Relaxed point defects in N2S3O2 (C2/c)

Each is one defect in a periodic cell, named by the atoms that it adds and removes. Nearby atoms may have rearranged, and its site needn't be the most stable one. Unless it was free, the lattice is the bulk crystal's, which may come from another functional.

One interstitial O atom (N16O17S24, charge -1, atomic moments summing to 0.7 μB), loosely relaxed in r2SCAN+rVV10:
57
Lattice="-7.3335 -2.2511 -6.3516 8.1503 -6.7533 0.0287 -0.8168 -9.0044 6.3229" pbc="T T T"
O -4.681 -4.227 -5.652
N 1.785 -8.338 -4.995
S 0.58 -7.296 -4.665
N -0.592 -8.374 -4.268
O -2.351 -6.534 -4.192
S -2.048 -7.952 -3.998
S -2.1 -3.555 -3.965
O -5.055 -4.71 -2.577
S 2.791 -10.049 -2.314
O -5.025 -9.221 -2.313
S -5.272 -7.775 -2.275
O 3.118 -6.973 -2.314
S 2.9 -5.506 -2.296
N 1.363 -9.713 -1.859
N -6.705 -7.341 -1.905
N 1.459 -5.057 -1.919
S 0.185 -10.813 -1.588
S 0.26 -15.157 -1.516
S 0.278 -6.088 -1.517
O -2.307 -7.243 -1.335
N -0.955 -14.109 -1.207
N -1.006 -9.803 -1.159
S -2.419 -5.762 -1.239
N -0.893 -5.122 -0.987
S -2.371 -14.585 -0.828
O -2.812 -11.578 -0.771
S -2.448 -10.152 -0.775
O 5.41 -9.202 -0.752
S 5.725 -7.774 -0.799
O -3.256 -5.345 -0.116
O -5.481 -8.732 0.805
S 2.367 -7.892 0.804
S 2.399 -3.42 0.793
O 2.444 -10.94 0.922
S -5.752 -10.174 0.903
O 2.714 -6.467 0.877
S 2.332 -12.402 0.965
N 0.928 -8.276 1.186
N 0.987 -3.851 1.218
N 0.916 -12.922 1.301
S -0.31 -11.892 1.616
S -0.25 -7.246 1.631
S -0.226 -2.822 1.571
N 6.753 -10.654 1.945
N -1.443 -8.325 1.907
N -1.489 -12.971 1.952
S 5.296 -10.293 2.27
O 4.971 -8.861 2.332
O -3.158 -11.111 2.449
S -2.863 -7.981 2.384
O 4.988 -13.325 2.673
O 2.325 -11.453 3.943
S 2 -10.023 3.959
N 0.56 -9.643 4.346
S -0.621 -10.702 4.734
N -1.804 -9.638 5.1
O 4.771 -13.782 5.617

N in place of one S atom (N17O16S23, charge +1), loosely relaxed in r2SCAN+rVV10:
56
Lattice="-7.3335 -2.2511 -6.3516 8.1503 -6.7533 0.0287 -0.8168 -9.0044 6.3229" pbc="T T T"
O -4.671 -4.267 -5.582
N 0.676 -7.883 -5.357
N 1.79 -8.499 -5.077
S -1.832 -7.767 -4.806
N -0.226 -7.929 -4.472
O -2.371 -6.725 -3.952
S -2.029 -3.523 -3.948
O 3.029 -6.991 -2.588
O -4.973 -9.122 -2.485
S -5.275 -7.694 -2.449
S 2.723 -5.57 -2.355
O -4.997 -4.717 -2.386
S 2.855 -10.036 -2.277
N -6.702 -7.31 -1.999
N 1.423 -9.632 -1.887
N 1.286 -5.218 -1.941
S 0.074 -6.279 -1.687
S 0.319 -15.16 -1.527
S 0.224 -10.677 -1.539
N -0.896 -14.195 -1.18
N -0.97 -9.606 -1.227
N -1.074 -5.228 -1.203
S -2.399 -10.045 -0.864
S 5.662 -7.882 -0.908
O -2.654 -11.494 -0.804
O 5.437 -9.321 -0.759
S -2.32 -14.489 -0.678
O -2.872 -6.996 -0.725
S -2.495 -5.578 -0.73
O -5.535 -8.871 0.641
O 2.699 -6.537 0.714
O 2.693 -11.031 0.827
S 2.405 -7.973 0.835
S 2.362 -3.454 0.806
S 2.411 -12.467 0.913
S -5.722 -10.288 0.893
N 0.94 -3.865 1.229
N 0.979 -12.885 1.293
N 0.984 -8.366 1.266
S -0.229 -11.837 1.627
S -0.216 -7.316 1.614
S -0.223 -2.793 1.615
N -1.415 -8.383 1.923
N -1.405 -12.911 1.985
N 6.718 -10.578 2.018
O -3.155 -11.093 2.443
S 5.31 -10.073 2.388
O 5.122 -8.616 2.377
S -2.837 -8.001 2.365
O 5.034 -13.328 2.611
O 2.266 -11.421 4.005
S 1.991 -9.985 4.093
N 0.546 -9.58 4.466
S -0.627 -10.684 4.764
N -1.875 -9.671 5.04
O 4.741 -13.728 5.955

N in place of one S atom (N17O16S23, charge -1), loosely relaxed in r2SCAN+rVV10:
56
Lattice="-7.3335 -2.2511 -6.3516 8.1503 -6.7533 0.0287 -0.8168 -9.0044 6.3229" pbc="T T T"
O -4.544 -4.323 -5.625
N 1.651 -8.498 -4.972
N 0.608 -7.707 -4.737
N -0.434 -8.501 -4.502
S -1.866 -7.946 -4.193
O -2.049 -6.469 -4.155
S 2.805 -5.596 -2.45
O -5.08 -4.651 -2.49
O -5.012 -9.22 -2.436
S -5.328 -7.788 -2.371
S 2.804 -9.966 -2.314
O 3.102 -7.024 -2.327
N 1.364 -5.166 -2.12
N 1.377 -9.575 -1.886
N -6.745 -7.413 -1.904
S 0.17 -6.213 -1.736
S 0.176 -10.637 -1.586
S 0.243 -15.235 -1.459
N -0.991 -5.142 -1.334
N -1.022 -9.594 -1.213
N -0.942 -14.182 -1.064
S -2.418 -5.496 -0.882
O -2.688 -11.479 -0.75
S -2.443 -10.032 -0.811
S 5.77 -7.726 -0.782
O -2.756 -6.925 -0.808
S -2.384 -14.602 -0.728
O 5.49 -9.162 -0.636
O 2.791 -11.002 0.744
O 2.593 -6.523 0.739
S 2.435 -12.429 0.799
S 2.364 -7.964 0.843
S 2.453 -3.496 0.811
O 2.445 -15.47 0.987
S -5.886 -10.194 1.007
N 0.995 -12.771 1.199
N 0.942 -8.397 1.25
N 1.012 -3.855 1.218
S -0.183 -11.724 1.589
S -0.258 -7.333 1.573
S -0.175 -2.796 1.586
N -1.369 -12.789 1.921
N -1.454 -8.384 1.937
N 6.792 -10.612 1.989
S -2.799 -12.431 2.343
S -2.885 -7.956 2.314
O 5.017 -13.264 2.377
S 5.353 -10.259 2.403
O -3.108 -11.002 2.479
O 5.001 -8.839 2.486
O 2.329 -11.48 3.943
S 2.056 -10.037 4.022
N 0.626 -9.622 4.409
S -0.579 -10.661 4.764
N -1.772 -9.595 5.079
O 4.636 -13.776 5.494

N in place of one O atom (N17O15S24, charge -1), loosely relaxed in r2SCAN+rVV10:
56
Lattice="-7.3335 -2.2511 -6.3516 8.1503 -6.7533 0.0287 -0.8168 -9.0044 6.3229" pbc="T T T"
O -4.693 -4.297 -5.703
N 1.783 -8.378 -5.036
S 0.62 -7.307 -4.633
N -0.584 -8.353 -4.285
S -2.018 -7.93 -3.917
O -2.303 -6.493 -3.923
O -5.082 -4.809 -2.49
S 2.806 -10.12 -2.352
S -5.301 -7.818 -2.309
O -5.03 -9.254 -2.232
S 2.937 -5.693 -2.204
N -6.74 -7.384 -1.966
N 1.481 -5.055 -1.968
N 1.38 -9.719 -1.942
N 3.177 -7.133 -1.918
S 0.176 -10.767 -1.616
S 0.23 -15.183 -1.514
S 0.304 -6.114 -1.525
N -0.981 -14.115 -1.255
N -0.935 -5.097 -1.259
N -0.987 -9.699 -1.216
S -2.381 -5.525 -0.914
S -2.407 -14.525 -0.847
O -2.762 -11.491 -0.797
S -2.427 -10.059 -0.82
O 5.397 -9.214 -0.802
O -2.627 -6.982 -0.796
S 5.665 -7.774 -0.741
O 2.716 -11.088 0.736
S 2.453 -7.845 0.727
O -5.43 -8.821 0.816
S 2.359 -3.485 0.755
S 2.44 -12.524 0.872
S -5.748 -10.253 0.851
N 1.035 -8.348 1.077
O 2.71 -6.44 1.061
N 0.936 -3.873 1.192
N 1.003 -12.924 1.252
S -0.252 -2.806 1.532
S -0.2 -11.862 1.553
S -0.133 -7.311 1.593
N -1.405 -12.904 1.901
N 6.709 -10.607 1.94
N -1.329 -8.381 1.882
S -2.839 -12.479 2.267
O -3.103 -11.037 2.315
S 5.276 -10.211 2.336
S -2.754 -7.981 2.315
O 4.982 -8.772 2.391
O 5.137 -13.292 2.48
O 2.26 -11.396 3.836
S 1.934 -9.969 3.957
N 0.49 -9.609 4.357
S -0.711 -10.666 4.676
N -1.872 -9.608 5.143
O 4.686 -13.708 5.693

S in place of one N atom (N15O16S25, charge +1), loosely relaxed in r2SCAN+rVV10:
56
Lattice="-7.3335 -2.2511 -6.3516 8.1503 -6.7533 0.0287 -0.8168 -9.0044 6.3229" pbc="T T T"
O -4.688 -4.177 -5.58
S 1.852 -8.845 -5.109
S 0.599 -7.27 -4.693
N -0.627 -8.301 -4.33
S -2.063 -7.894 -3.962
O -2.352 -6.467 -3.921
O 3.132 -6.981 -2.408
O -4.994 -4.772 -2.363
O -5.094 -9.259 -2.283
S -5.348 -7.81 -2.271
S 2.866 -5.539 -2.307
S 2.9 -10.086 -2.226
N 1.457 -9.663 -1.876
N -6.79 -7.379 -1.932
N 1.437 -5.124 -1.916
S 0.154 -15.177 -1.579
S 0.244 -10.701 -1.569
S 0.238 -6.18 -1.574
N -0.941 -9.627 -1.256
N -1.032 -14.109 -1.234
N -0.952 -5.12 -1.215
O -2.684 -11.464 -0.852
S -2.386 -10.029 -0.912
S -2.457 -14.523 -0.821
O 5.468 -9.229 -0.753
S 5.712 -7.786 -0.825
O -2.668 -6.973 -0.797
S -2.383 -5.533 -0.828
S -5.434 -10.175 0.587
O -5.53 -8.729 0.742
O 2.699 -11.027 0.8
O 2.737 -6.472 0.839
S 2.405 -3.389 0.807
S 2.408 -12.461 0.89
S 2.453 -7.913 0.858
N 1.018 -8.337 1.219
N 0.997 -3.85 1.211
N 0.968 -12.867 1.255
S -0.238 -11.807 1.555
S -0.182 -7.295 1.585
S -0.239 -2.865 1.588
N -1.424 -12.857 1.93
N -1.377 -8.366 1.889
N 6.742 -10.701 1.972
S -2.871 -12.477 2.296
O -3.204 -11.043 2.3
S -2.81 -7.974 2.289
O 5.049 -13.294 2.443
S 5.317 -10.254 2.368
O 5.091 -8.806 2.411
O 2.262 -11.474 3.935
S 1.975 -10.037 3.922
N 0.536 -9.622 4.293
S -0.648 -10.676 4.682
N -1.838 -9.606 5.045
O 4.622 -13.712 5.649

S in place of one N atom (N15O16S25, charge -1), loosely relaxed in r2SCAN+rVV10:
56
Lattice="-7.3335 -2.2511 -6.3516 8.1503 -6.7533 0.0287 -0.8168 -9.0044 6.3229" pbc="T T T"
O -4.638 -4.347 -5.577
S 0.422 -7.171 -4.65
N -0.667 -8.327 -4.245
S -2.125 -8.007 -3.832
O -2.466 -6.572 -3.753
O -4.99 -4.616 -2.499
S 2.81 -9.946 -2.42
O -5.126 -9.382 -2.293
S 2.84 -5.479 -2.307
O 3.121 -6.912 -2.236
N 1.375 -9.605 -1.975
N 1.398 -5.052 -1.96
S -5.295 -7.972 -1.884
N -6.741 -7.409 -1.905
S 0.118 -15.168 -1.735
S 0.237 -10.711 -1.586
S 0.239 -6.118 -1.531
N -1.032 -14.119 -1.296
N -0.993 -5.081 -1.251
N -0.975 -9.702 -1.177
S -2.392 -5.607 -0.862
O -2.652 -11.581 -0.759
S -2.396 -10.138 -0.783
S 5.657 -7.864 -0.775
O 5.302 -9.286 -0.667
O -2.493 -7.061 -0.714
O -5.184 -8.423 0.327
S 1.016 -17.367 0.62
S 2.435 -12.412 0.773
O 2.622 -10.955 0.753
O 2.681 -6.54 0.811
S -5.308 -9.874 0.907
S 2.393 -7.976 0.9
S 2.429 -3.536 0.873
N 1.033 -12.905 1.182
N 0.951 -8.373 1.267
N 0.995 -3.947 1.259
S -0.183 -11.892 1.575
S -0.241 -7.314 1.598
S -0.199 -2.884 1.596
N -1.361 -12.979 1.88
N 6.738 -10.683 1.937
N -1.436 -8.363 1.964
O 4.975 -13.264 2.308
S -2.788 -12.607 2.315
S 5.312 -10.266 2.34
S -2.877 -7.946 2.312
O -3.062 -11.177 2.499
O 5.064 -8.825 2.472
O 2.296 -11.51 3.909
S 1.935 -10.087 3.962
N 0.475 -9.757 4.302
S -0.698 -10.828 4.673
N -1.888 -9.783 5.05
O 4.606 -13.763 5.375
S 4.861 -12.306 5.419

S in place of one O atom (N16O15S25, charge -2), loosely relaxed in r2SCAN+rVV10:
56
Lattice="-7.3335 -2.2511 -6.3516 8.1503 -6.7533 0.0287 -0.8168 -9.0044 6.3229" pbc="T T T"
O -4.731 -4.195 -5.503
N 1.684 -8.337 -5.041
S 0.483 -7.287 -4.737
N -0.68 -8.322 -4.28
O -2.399 -6.44 -3.974
S -2.118 -7.889 -3.898
O -5.091 -4.933 -2.359
O -5.08 -9.279 -2.332
S -5.342 -7.834 -2.281
S 3.367 -7.168 -2.333
S 2.785 -10.242 -2.23
N -6.796 -7.419 -1.962
N 1.438 -4.876 -1.979
N 1.338 -9.834 -1.88
S 0.351 -6.027 -1.66
S 0.161 -15.227 -1.608
S 0.119 -10.858 -1.572
N -0.918 -5.116 -1.283
N -1.031 -14.173 -1.242
N -1.049 -9.794 -1.21
N -0.983 -0.667 -1.087
O -2.492 -7.13 -0.999
S -2.352 -5.651 -0.986
S -2.441 -14.647 -0.821
O -2.824 -11.594 -0.796
S -2.505 -10.153 -0.845
O 5.53 -9.34 -0.718
S 5.763 -7.89 -0.622
O -5.596 -8.705 0.747
S 2.449 -12.458 0.845
O 2.723 -11.008 0.807
S 2.55 -7.805 0.785
S 2.402 -3.401 0.848
O 2.73 -6.349 0.916
S -5.82 -10.147 0.982
N 1.117 -8.314 1.078
N 1.001 -12.865 1.2
N 0.982 -3.875 1.222
S -0.098 -7.299 1.478
S -0.188 -11.829 1.579
S -0.223 -2.848 1.608
N -1.257 -8.384 1.81
N -1.384 -12.889 1.89
N 6.751 -10.677 1.965
S -2.722 -8.022 2.165
O 5.121 -13.332 2.256
S -2.822 -12.464 2.263
S 5.301 -10.299 2.332
O -3.049 -11.013 2.365
O 5.004 -8.857 2.406
O 2.339 -11.366 3.913
S 1.98 -9.94 3.964
S 2.159 -14.261 4.055
N 0.528 -9.613 4.366
S -0.629 -10.696 4.735
O 4.71 -13.852 5.583

S in place of one O atom (N16O15S25, charge -1, atomic moments summing to 0.6 μB), loosely relaxed in r2SCAN+rVV10:
56
Lattice="-7.3335 -2.2511 -6.3516 8.1503 -6.7533 0.0287 -0.8168 -9.0044 6.3229" pbc="T T T"
O -4.702 -4.217 -5.52
N 1.7 -8.352 -5.033
S 0.495 -7.296 -4.754
N -0.669 -8.333 -4.285
O -2.38 -6.458 -3.984
S -2.099 -7.901 -3.896
O -5.073 -9.282 -2.355
O -5.092 -4.932 -2.378
S 2.777 -10.248 -2.268
S -5.339 -7.841 -2.316
S 3.334 -7.164 -2.316
N -6.78 -7.419 -1.972
N 1.429 -4.877 -1.964
N 1.343 -9.834 -1.897
S 0.333 -6.029 -1.655
S 0.176 -15.229 -1.606
S 0.123 -10.859 -1.576
N -0.936 -5.102 -1.287
N -1.014 -14.165 -1.244
N -1.038 -9.776 -1.227
N -0.983 -0.657 -1.095
O -2.521 -7.1 -0.96
S -2.36 -5.628 -0.958
S -2.421 -14.627 -0.818
O -2.817 -11.565 -0.774
S -2.482 -10.134 -0.84
O 5.506 -9.307 -0.712
S 5.763 -7.862 -0.621
O -5.58 -8.733 0.716
S 2.432 -12.466 0.831
O 2.716 -11.025 0.779
S 2.529 -7.815 0.783
S 2.404 -3.416 0.838
O 2.735 -6.369 0.934
S -5.812 -10.165 0.969
N 1.1 -8.317 1.086
N 0.995 -12.873 1.203
N 0.986 -3.88 1.217
S -0.115 -7.296 1.486
S -0.194 -11.828 1.577
S -0.224 -2.853 1.592
N -1.279 -8.384 1.816
N -1.388 -12.893 1.905
N 6.752 -10.691 1.946
S -2.73 -8.024 2.204
O 5.105 -13.341 2.303
S -2.812 -12.464 2.308
S 5.309 -10.316 2.327
O -3.051 -11.019 2.394
O 5.008 -8.881 2.421
O 2.341 -11.354 3.894
S 1.982 -9.931 3.958
S 2.145 -14.25 4.058
N 0.536 -9.603 4.37
S -0.624 -10.687 4.735
O 4.706 -13.824 5.591

O in place of one N atom (N15O17S24, charge +1), loosely relaxed in r2SCAN+rVV10:
56
Lattice="-7.3335 -2.2511 -6.3516 8.1503 -6.7533 0.0287 -0.8168 -9.0044 6.3229" pbc="T T T"
O -4.764 -4.214 -5.516
O 1.848 -8.467 -5.105
S 0.693 -7.287 -4.724
N -0.499 -8.29 -4.443
S -1.969 -8.01 -4.054
O -2.338 -6.611 -3.881
O 3.102 -6.99 -2.519
O -5.048 -9.219 -2.416
O -5.006 -4.791 -2.369
S 2.865 -10.104 -2.311
S -5.329 -7.78 -2.327
S 2.861 -5.552 -2.321
N 1.426 -9.68 -1.967
N -6.766 -7.389 -1.929
N 1.434 -5.153 -1.905
S 0.172 -15.184 -1.585
S 0.212 -10.709 -1.603
S 0.209 -6.19 -1.61
N -0.963 -9.621 -1.293
N -1.014 -14.114 -1.235
N -0.966 -5.12 -1.232
S -2.409 -9.946 -0.884
S -2.446 -14.515 -0.833
O 5.439 -9.24 -0.804
S 5.668 -7.792 -0.842
O -2.702 -6.937 -0.752
S -2.398 -5.504 -0.815
O -2.764 -11.366 -0.748
O -5.374 -9.031 0.669
O 2.677 -11.081 0.777
S -5.617 -10.445 0.759
S 2.449 -7.992 0.845
O 2.754 -6.557 0.768
S 2.378 -12.51 0.89
S 2.391 -3.428 0.876
N 1.008 -8.371 1.235
N 0.973 -3.905 1.242
N 0.935 -12.886 1.277
S -0.266 -11.811 1.568
S -0.183 -7.31 1.576
S -0.24 -2.87 1.578
N -1.458 -12.853 1.942
N -1.384 -8.36 1.923
N 6.724 -10.688 1.954
S -2.917 -12.5 2.282
O -3.285 -11.072 2.274
S 5.301 -10.24 2.344
S -2.812 -7.958 2.334
O 5.075 -8.79 2.394
O 5.045 -13.277 2.455
O 2.232 -11.398 3.959
S 1.995 -9.958 4.089
N 0.555 -9.547 4.491
S -0.637 -10.626 4.767
N -1.865 -9.6 5.102
O 4.627 -13.703 5.639

O in place of one N atom (N15O17S24, charge -1), loosely relaxed in r2SCAN+rVV10:
56
Lattice="-7.3335 -2.2511 -6.3516 8.1503 -6.7533 0.0287 -0.8168 -9.0044 6.3229" pbc="T T T"
O -4.738 -4.241 -5.603
S 0.483 -7.319 -4.891
N -0.626 -8.35 -4.358
O -2.389 -6.538 -3.991
S -2.071 -7.98 -3.939
O -5.1 -4.681 -2.546
O -5.033 -9.146 -2.426
S -5.342 -7.714 -2.361
S 2.911 -5.757 -2.414
S 2.822 -9.998 -2.26
O 3.118 -7.173 -2.071
N 1.476 -5.225 -2.14
N -6.788 -7.342 -1.976
N 1.379 -9.623 -1.837
S 0.279 -6.245 -1.66
S 0.187 -15.178 -1.612
S 0.182 -10.701 -1.587
N -0.908 -5.174 -1.378
N -1.019 -14.149 -1.23
N -1.017 -9.687 -1.182
S -2.355 -5.552 -0.981
S -2.452 -14.572 -0.857
O -2.715 -11.559 -0.781
S -2.452 -10.108 -0.802
S 5.727 -7.79 -0.776
O -2.643 -6.994 -0.834
O 5.5 -9.237 -0.699
O 0.79 -17.353 0.844
S 2.459 -12.533 0.84
O 2.781 -11.101 0.799
S 2.466 -7.883 0.845
S 2.351 -3.437 0.753
O 2.7 -6.437 0.86
N 1.015 -12.909 1.208
N 1.042 -8.341 1.206
N 0.928 -3.875 1.156
S -5.726 -10.378 1.346
O 2.574 -15.636 1.495
S -0.163 -11.846 1.58
S -0.158 -7.283 1.551
S -0.243 -2.814 1.562
N -1.379 -12.892 1.872
N -1.339 -8.342 1.913
N 6.721 -10.616 1.977
O 5.077 -13.256 2.324
S -2.808 -12.47 2.253
S -2.784 -7.942 2.269
O -3.044 -11.025 2.394
S 5.298 -10.206 2.402
O 5.014 -8.765 2.431
O 2.295 -11.406 3.991
S 2.004 -9.966 4.033
N 0.554 -9.571 4.366
S -0.63 -10.638 4.713
N -1.834 -9.599 5.078
O 4.583 -13.754 5.463
